Computed properties of Ta6RhSb (Pm-3)

This crystal was derived from Ta3Rh (Pm-3n; itself a constructed crystal) by making a 1 + 1 superlattice of Rh and Sb (001) planes.

We optimised the atoms and lattice with plane-wave r2SCAN in our DFT code, keeping the symmetry. We then ran the hybrid HSE06 (our DFT code) on the result. For comparison we relaxed it with the machine-learned potential MACE-MPA-0.

Computing times, on virtual CPUs of a shared AMD EPYC server
Method | k-points | One run
r2SCAN (our DFT code) | 8×8×8 | 59 s on 1 CPU
r2SCAN (VASP) | 8×8×8 | not given
MS-B86bl (VASP) | 8×8×8 | not given
r2SCAN+SOC (our DFT code) | 8×8×8 | 2.8 min on 2 CPUs
HSE06 (our DFT code) | 8×8×8 | 2.2 min on 12 CPUs
MACE-MPA-0 | n/a | under 1 s on 1 CPU
PBEsol+DMFT (w2dynamics) | 8×8×8 | not given
One run is the wall time to compute the 8-atom cell from scratch, at fixed geometry with those k-points, plus any analysis of its bands, orbitals and charges, which differs between methods. DMFT's k-points and times are for primitive cells, which can have fewer atoms, and one run covers its bands and all the iterations of its loop.

HSE06 tends to make a metal's bands too wide and its moments too large, so a GGA is often nearer to measurement. The density of states is a broadened average over interpolated bands, and can be 20% or more from the value at the Fermi level itself.

Cubic, Pm-3 (No. 200), with a = 5.215 Å
Sb 1a (0, 0, 0)
Rh 1b (1/2, 1/2, 1/2)
Ta 6f (0, 1/2, 0.253)

At 0 K, MACE-MPA-0 finds no imaginary vibration in a supercell of 64 atoms.

Property | Method and value
Formation energy (eV/atom) | r2SCAN gives −0.168, MACE-MPA-0 gives −0.169
Volume per atom (Å³) | r2SCAN gives 17.73, MACE-MPA-0 gives 17.72
Bulk modulus (GPa) | MACE-MPA-0 gives 268
Density of states within 0.4 eV of E_F (states/eV per atom) | r2SCAN gives 1.00, HSE06 gives 0.83

It has no band gap in r2SCAN, and the states at the Fermi level are mainly Ta d. It has none in HSE06 either. Dynamical mean-field theory (PBEsol+DMFT in w2dynamics; U = 4.5 eV and J = 0.67 eV on Rh d; a static U of 2 eV on Sb p) describes the paramagnet at 600 K. Such results depend on U and J, and some true Mott insulators stay metals. The paramagnet is a Fermi liquid. It has a mass enhancement of 1.0 and no large unscreened d moment.